Relaxed structures: P41212 Ti5Si4(001) on Fm-3m RbCl(100)

1 cell of Ti5Si4(001) on 2 of RbCl(100), with [010] along [001]; the film is strained by −1.9% and −1.9% in the plane and +1.0% along its normal. The learned potential PET-MAD placed the film on the substrate, for up to three pairs of terminations. DFT then relaxed up to 6 Å on each side of the interface, with the rest of the substrate held and the rest of the film rigid, and the same atoms of each slab alone.

The interface (12 Cl, 12 Rb, 16 Si and 20 Ti atoms), relaxed in r2SCAN+rVV10:
60
Lattice="4.634 4.634 0 -4.634 4.634 0 0 0 44.8" pbc="T T F"
Cl -0.005 0.005 7.28
Rb -2.32 2.321 7.283
Rb 2.314 2.321 7.283
Cl -0.005 4.639 7.28
Rb 0.008 0.008 10.54
Cl -2.314 2.324 10.53
Cl 2.32 2.324 10.53
Rb 0.008 4.642 10.54
Cl 0 0 13.825
Rb -2.317 2.317 13.825
Rb 2.317 2.317 13.825
Cl 0 4.634 13.825
Rb 0 0 17.102
Cl -2.317 2.317 17.102
Cl 2.317 2.317 17.102
Rb 0 4.634 17.102
Rb 2.3 6.847 20.306
Cl -4.579 4.594 20.361
Cl -0.108 4.615 20.421
Rb 2.283 2.373 20.462
Cl 2.405 6.469 23.493
Rb -4.277 4.511 23.62
Rb -0.315 4.571 23.764
Cl 2.282 2.534 23.856
Ti 2.365 6.028 25.938
Ti 2.333 2.963 26.441
Si 0.343 7.374 26.536
Si -0.271 2.777 26.801
Ti -0.04 0.403 27.375
Ti -0.027 5.096 27.495
Si -2.347 5.635 28.073
Si 2.317 4.767 28.179
Ti -2.325 2.827 28.456
Ti -0.726 7.466 28.954
Ti 0.911 2.85 29.388
Si -3.749 4.689 29.73
Si 0.905 5.607 29.887
Ti -1.421 5.21 30.446
Ti 3.247 5.176 30.527
Si -1.008 2.865 31.088
Si 2.742 2.856 31.248
Ti 0.875 7.495 31.628
Ti 0.871 1.246 32.027
Ti 0.872 4.288 32.424
Si -1.886 4.285 32.789
Si 3.619 4.276 32.963
Ti -1.382 1.961 33.512
Ti -1.408 6.558 33.559
Si 0.903 6.165 34.178
Si 0.888 2.462 34.3
Ti -3.7 4.298 34.632
Ti -0.717 4.301 35.081
Ti 2.311 4.304 35.595
Si -2.294 2.364 35.86
Si -2.303 6.226 35.923
Ti 0.014 6.576 36.595
Ti -0.01 2.02 36.66
Si -0.219 8.924 37.16
Ti -2.313 4.278 37.441
Si 0.259 4.31 37.536

The strained slab of P41212 Ti5Si4(001) alone (16 Si and 20 Ti atoms), relaxed in r2SCAN+rVV10:
36
Lattice="4.634 4.634 0 -4.634 4.634 0 0 0 25.6" pbc="T T F"
Ti 2.323 5.962 7.014
Si 0.286 7.404 7.449
Ti 2.292 2.941 7.628
Si -0.302 2.802 7.738
Ti -0.04 0.426 8.372
Ti -0.032 5.119 8.478
Si -2.346 5.584 9.133
Si 2.317 4.796 9.238
Ti -2.346 2.83 9.438
Ti -0.74 7.468 9.965
Ti 0.908 2.855 10.41
Si -3.769 4.683 10.759
Si 0.883 5.615 10.91
Ti -1.437 5.212 11.491
Ti 3.23 5.186 11.566
Si -1.012 2.871 12.117
Si 2.734 2.861 12.274
Ti 0.863 7.498 12.658
Ti 0.859 1.248 13.057
Ti 0.86 4.291 13.453
Si -1.898 4.288 13.819
Si 3.607 4.278 13.993
Ti -1.394 1.964 14.541
Ti -1.42 6.561 14.588
Si 0.891 6.168 15.208
Si 0.876 2.465 15.33
Ti -3.712 4.301 15.662
Ti -0.729 4.303 16.111
Ti 2.299 4.307 16.625
Si -2.305 2.367 16.89
Si -2.315 6.229 16.952
Ti 0.002 6.579 17.625
Ti -0.022 2.023 17.689
Si -0.231 8.927 18.19
Ti -2.325 4.281 18.471
Si 0.247 4.313 18.566

The interface (12 Cl, 12 Rb, 16 Si and 20 Ti atoms), relaxed in r2SCAN+rVV10:
60
Lattice="4.634 4.634 0 -4.634 4.634 0 0 0 44.8" pbc="T T F"
Cl -0.005 0.005 6.989
Rb -2.32 2.321 6.991
Rb 2.314 2.321 6.991
Cl -0.005 4.639 6.989
Rb 0.008 0.008 10.249
Cl -2.314 2.324 10.239
Cl 2.32 2.324 10.239
Rb 0.008 4.642 10.249
Cl 0 0 13.534
Rb -2.317 2.317 13.534
Rb 2.317 2.317 13.534
Cl 0 4.634 13.534
Rb 0 0 16.81
Cl -2.317 2.317 16.81
Cl 2.317 2.317 16.81
Rb 0 4.634 16.81
Rb -2.286 6.937 20.008
Rb -2.284 2.308 20.121
Cl -4.605 4.622 20.096
Cl 0.035 4.623 20.102
Cl -2.255 6.931 23.099
Rb -4.556 4.622 23.404
Rb 0.062 4.643 23.425
Cl -2.236 2.338 23.767
Ti -2.206 2.21 26.246
Si 2.403 4.241 26.29
Si -2.215 4.78 26.663
Ti -4.595 4.617 27.189
Ti 0.144 4.571 27.25
Si 0.513 6.896 27.881
Si -0.328 2.255 27.972
Ti -2.254 6.885 28.249
Ti 2.393 5.287 28.764
Ti -2.237 3.62 29.226
Si -0.392 8.307 29.526
Si 0.527 3.655 29.661
Ti 0.091 1.312 30.318
Ti 0.129 5.971 30.262
Si -2.22 5.569 30.88
Si 2.405 6.441 31.059
Ti 2.408 3.674 31.41
Ti 0.791 8.318 31.831
Ti -0.804 3.682 32.225
Si -0.802 6.441 32.603
Si -0.816 0.934 32.764
Ti -3.131 5.937 33.298
Ti 1.471 5.97 33.375
Si 1.086 3.655 33.956
Si -2.632 3.672 34.106
Ti -0.78 8.277 34.464
Ti -0.779 5.261 34.903
Ti -0.77 2.25 35.376
Si 1.914 2.212 35.625
Si 1.105 6.869 35.738
Ti 1.551 4.552 36.387
Ti -3.027 4.568 36.47
Si 3.89 4.848 37.076
Ti -0.881 6.883 37.256
Si -0.716 4.234 37.386
Ti 0.743 2.203 37.846

The strained slab of P41212 Ti5Si4(001) alone (16 Si and 20 Ti atoms), relaxed in r2SCAN+rVV10:
36
Lattice="4.634 4.634 0 -4.634 4.634 0 0 0 25.6" pbc="T T F"
Si 2.417 4.311 6.945
Ti -2.187 2.254 7.095
Si -2.2 4.798 7.367
Ti -4.579 4.618 7.866
Ti 0.162 4.575 7.927
Si 0.49 6.901 8.618
Si -0.278 2.26 8.709
Ti -2.234 6.929 8.918
Ti 2.408 5.314 9.461
Ti -2.219 3.626 9.941
Si -0.381 8.334 10.239
Si 0.548 3.681 10.372
Ti 0.111 1.334 11.047
Ti 0.143 5.993 10.989
Si -2.203 5.582 11.596
Si 2.421 6.453 11.774
Ti 2.425 3.695 12.125
Ti 0.806 8.335 12.548
Ti -0.788 3.7 12.942
Si -0.787 6.459 13.32
Si -0.8 0.952 13.481
Ti -3.116 5.954 14.016
Ti 1.487 5.988 14.092
Si 1.101 3.673 14.673
Si -2.617 3.69 14.824
Ti -0.764 8.294 15.181
Ti -0.764 5.279 15.62
Ti -0.755 2.267 16.093
Si 1.929 2.229 16.342
Si 1.12 6.887 16.455
Ti 1.566 4.57 17.104
Ti -3.012 4.586 17.187
Si 3.905 4.866 17.793
Ti -0.866 6.901 17.973
Si -0.701 4.252 18.103
Ti 0.758 2.221 18.564

The interface (12 Cl, 12 Rb, 16 Si and 20 Ti atoms), relaxed in r2SCAN+rVV10:
60
Lattice="4.634 4.634 0 -4.634 4.634 0 0 0 44.8" pbc="T T F"
Cl -0.005 0.005 7.166
Rb -2.32 2.321 7.169
Rb 2.314 2.321 7.169
Cl -0.005 4.639 7.166
Rb 0.008 0.008 10.426
Cl -2.314 2.324 10.416
Cl 2.32 2.324 10.416
Rb 0.008 4.642 10.426
Cl 0 0 13.711
Rb -2.317 2.317 13.711
Rb 2.317 2.317 13.711
Cl 0 4.634 13.711
Rb 0 0 16.988
Cl -2.317 2.317 16.988
Cl 2.317 2.317 16.988
Rb 0 4.634 16.988
Cl 0.071 4.641 20.107
Rb -2.329 6.821 20.336
Rb -2.272 2.375 20.35
Cl 4.549 4.569 20.42
Rb 0.629 4.454 23.174
Cl -1.786 2.654 23.73
Cl -2.228 6.523 23.86
Rb -0.016 9.012 23.898
Si 0.704 5.87 25.923
Ti -1.923 2.908 26.402
Ti -1.874 5.974 26.358
Si -3.784 4.47 27.196
Ti 2.565 4.605 27.286
Si -0.101 4.42 27.518
Ti 0.323 2.095 28.064
Ti 0.344 6.839 28.202
Si -1.984 7.191 28.722
Si 2.683 6.477 28.869
Ti -1.97 4.509 29.274
Ti 4.251 4.496 29.61
Ti 1.256 4.51 30.034
Si 1.226 1.716 30.427
Si 1.25 7.271 30.595
Ti -1.073 6.872 31.142
Ti -1.04 2.212 31.212
Si -0.649 4.528 31.785
Si 3.087 4.52 31.942
Ti -3.399 4.53 32.317
Ti 1.233 2.92 32.706
Ti 1.227 5.952 33.113
Si -1.512 5.96 33.476
Si -0.675 1.319 33.627
Ti -1.029 3.642 34.222
Ti 3.575 3.592 34.278
Si 1.263 7.833 34.89
Si 1.253 4.12 35.012
Ti 1.274 1.33 35.24
Ti -0.318 5.975 35.803
Ti 2.725 5.989 36.102
Si -2.002 4.161 36.625
Si 2.616 3.111 36.702
Ti 0.289 3.729 37.322
Ti 0.306 8.226 37.255
Si 0.19 1.342 37.636

The strained slab of P41212 Ti5Si4(001) alone (16 Si and 20 Ti atoms), relaxed in r2SCAN+rVV10:
36
Lattice="4.634 4.634 0 -4.634 4.634 0 0 0 25.6" pbc="T T F"
Si 0.631 5.858 6.867
Ti -1.978 2.894 7.629
Ti -1.88 5.951 7.589
Si -3.853 4.475 8.26
Ti 2.562 4.614 8.344
Si -0.07 4.418 8.59
Ti 0.314 2.097 9.193
Ti 0.335 6.825 9.275
Si -1.989 7.219 9.85
Si 2.668 6.455 9.983
Ti -1.97 4.509 10.346
Ti 4.242 4.495 10.717
Ti 1.237 4.506 11.145
Si 1.22 1.71 11.538
Si 1.234 7.271 11.689
Ti -1.054 2.208 12.316
Ti -1.083 6.87 12.255
Si -0.664 4.523 12.892
Si 3.072 4.516 13.049
Ti -3.415 4.526 13.425
Ti 1.217 2.916 13.813
Ti 1.212 5.947 14.22
Si -1.527 5.955 14.583
Si -0.69 1.314 14.734
Ti -1.045 3.637 15.329
Ti 3.56 3.587 15.385
Si 1.247 7.828 15.998
Si 1.237 4.116 16.119
Ti 1.259 1.325 16.347
Ti -0.334 5.97 16.911
Ti 2.71 5.985 17.209
Si -2.018 4.157 17.732
Si 2.601 3.106 17.809
Ti 0.273 3.725 18.429
Ti 0.291 8.221 18.363
Si 0.175 1.337 18.744
